Relaxed structures: Mg(0001) on TiN(001) (rock salt structure)

The metal film is strained to fit the substrate, and the learned potential PET-MAD placed it. DFT then relaxed the substrate's upper half and the film's two nearest planes, with the rest of the film rigid.

The strained film alone (48 Mg atoms), relaxed in r2SCAN+rVV10:
48
Lattice="2.9876 8.9629 0 -8.9629 5.9753 0 0 0 27.8823" pbc="T T F"
Mg -0.964 0.959 14.458
Mg -2.953 3.21 14.533
Mg 0.038 3.934 14.539
Mg -4.952 5.453 14.513
Mg -1.936 6.179 14.504
Mg 1.041 6.919 14.509
Mg -6.921 7.682 14.491
Mg -3.91 8.434 14.498
Mg -0.955 9.164 14.514
Mg -5.925 10.672 14.486
Mg -2.93 11.42 14.461
Mg -4.947 13.666 14.513
Mg 0.267 2.203 17.157
Mg -4.706 3.699 17.177
Mg -1.71 4.449 17.176
Mg 1.277 5.192 17.194
Mg -6.693 5.942 17.163
Mg -3.703 6.687 17.162
Mg -0.715 7.435 17.168
Mg 2.27 8.184 17.158
Mg -5.703 8.927 17.162
Mg -2.717 9.68 17.169
Mg 0.274 10.415 17.171
Mg -4.702 11.917 17.169
Mg -0.952 0.976 19.788
Mg -2.944 3.217 19.788
Mg 0.044 3.964 19.788
Mg -4.936 5.458 19.788
Mg -1.948 6.204 19.788
Mg 1.039 6.951 19.788
Mg -6.928 7.698 19.788
Mg -3.94 8.445 19.788
Mg -0.952 9.192 19.788
Mg -5.932 10.686 19.788
Mg -2.944 11.433 19.788
Mg -4.936 13.674 19.788
Mg 0.376 2.221 22.351
Mg -4.604 3.715 22.351
Mg -1.616 4.462 22.351
Mg 1.371 5.209 22.351
Mg -6.596 5.955 22.351
Mg -3.608 6.702 22.351
Mg -0.62 7.449 22.351
Mg 2.367 8.196 22.351
Mg -5.6 8.943 22.351
Mg -2.612 9.69 22.351
Mg 0.376 10.437 22.351
Mg -4.604 11.931 22.351

The substrate's slab alone (44 N and 44 Ti atoms), relaxed in r2SCAN+rVV10:
88
Lattice="2.9876 8.9629 0 -8.9629 5.9753 0 0 0 27.8823" pbc="T T F"
N 0 0 5.5
N -2.988 2.987 5.5
N 0 2.987 5.5
N -5.976 5.975 5.5
N -2.988 5.975 5.5
N 0 5.975 5.5
N -5.976 8.963 5.5
N -2.988 8.963 5.5
N 0 8.963 5.5
N -5.976 11.95 5.5
N -2.988 11.95 5.5
Ti -1.494 1.493 5.66
Ti -4.482 4.481 5.66
Ti -1.494 4.481 5.66
Ti 1.494 4.481 5.66
Ti -7.469 7.469 5.66
Ti -4.482 7.469 5.66
Ti -1.494 7.469 5.66
Ti 1.494 7.469 5.66
Ti -4.482 10.456 5.66
Ti -1.494 10.456 5.66
Ti -4.482 13.444 5.66
Ti 0 0 7.657
N -1.494 1.494 7.657
Ti -2.988 2.988 7.657
Ti 0 2.988 7.657
N -4.481 4.481 7.657
N -1.494 4.481 7.657
N 1.494 4.481 7.657
Ti -5.975 5.975 7.657
Ti -2.988 5.975 7.657
Ti 0 5.975 7.657
N -7.469 7.469 7.657
N -4.481 7.469 7.657
N -1.494 7.469 7.657
N 1.494 7.469 7.657
Ti -5.975 8.963 7.657
Ti -2.988 8.963 7.657
Ti 0 8.963 7.657
N -4.481 10.457 7.657
N -1.494 10.457 7.657
Ti -5.975 11.95 7.657
Ti -2.988 11.95 7.657
N -4.481 13.444 7.657
N 0 0 9.788
Ti -1.493 1.494 9.752
N -2.987 2.988 9.788
N 0 2.988 9.788
Ti -4.481 4.481 9.752
Ti -1.493 4.481 9.752
Ti 1.494 4.481 9.752
N -5.975 5.975 9.788
N -2.987 5.975 9.788
N 0 5.975 9.788
Ti -7.469 7.469 9.752
Ti -4.481 7.469 9.752
Ti -1.493 7.469 9.752
Ti 1.494 7.469 9.752
N -5.975 8.963 9.788
N -2.987 8.963 9.788
N 0 8.963 9.788
Ti -4.481 10.457 9.752
Ti -1.493 10.457 9.752
N -5.975 11.951 9.788
N -2.987 11.951 9.788
Ti -4.481 13.444 9.752
Ti 0.001 0 11.773
Ti -2.987 2.988 11.773
Ti 0.001 2.988 11.773
Ti -5.975 5.976 11.773
Ti -2.987 5.976 11.773
Ti 0.001 5.975 11.773
Ti -5.975 8.963 11.773
Ti -2.987 8.963 11.773
Ti 0.001 8.963 11.773
Ti -5.975 11.951 11.773
Ti -2.987 11.951 11.773
N -1.493 1.494 11.929
N -4.481 4.482 11.929
N -1.493 4.482 11.929
N 1.494 4.482 11.929
N -7.469 7.469 11.929
N -4.481 7.469 11.929
N -1.493 7.469 11.929
N 1.494 7.469 11.929
N -4.481 10.457 11.929
N -1.493 10.457 11.929
N -4.481 13.445 11.929

The strained film alone (48 Mg atoms), relaxed in r2SCAN+rVV10:
48
Lattice="2.9876 8.9629 0 -8.9629 5.9753 0 0 0 27.8823" pbc="T T F"
Mg -0.456 0.666 14.046
Mg -2.448 2.906 14.046
Mg 0.54 3.653 14.046
Mg -4.44 5.147 14.046
Mg -1.452 5.894 14.046
Mg 1.535 6.641 14.046
Mg -6.432 7.388 14.046
Mg -3.444 8.135 14.046
Mg -0.456 8.882 14.046
Mg -5.436 10.375 14.046
Mg -2.448 11.122 14.046
Mg -4.44 13.363 14.046
Mg -4.206 3.394 16.704
Mg -1.219 4.141 16.704
Mg -6.198 5.635 16.704
Mg -3.21 6.382 16.704
Mg -0.223 7.129 16.704
Mg -8.19 7.876 16.704
Mg -5.202 8.623 16.704
Mg -2.215 9.37 16.704
Mg 0.773 10.117 16.704
Mg -7.194 10.864 16.704
Mg -4.206 11.61 16.704
Mg -6.198 13.851 16.704
Mg -0.478 0.666 19.351
Mg -2.469 2.907 19.351
Mg 0.518 3.654 19.351
Mg -4.461 5.147 19.351
Mg -1.473 5.894 19.351
Mg 1.514 6.641 19.351
Mg -6.453 7.388 19.351
Mg -3.465 8.135 19.351
Mg -0.478 8.882 19.351
Mg -5.457 10.376 19.351
Mg -2.469 11.123 19.351
Mg -4.461 13.363 19.351
Mg -4.129 3.405 21.914
Mg -1.141 4.152 21.914
Mg -6.121 5.645 21.914
Mg -3.133 6.392 21.914
Mg -0.146 7.139 21.914
Mg -8.113 7.886 21.914
Mg -5.125 8.633 21.914
Mg -2.137 9.38 21.914
Mg 0.85 10.127 21.914
Mg -7.117 10.874 21.914
Mg -4.129 11.621 21.914
Mg -6.121 13.861 21.914
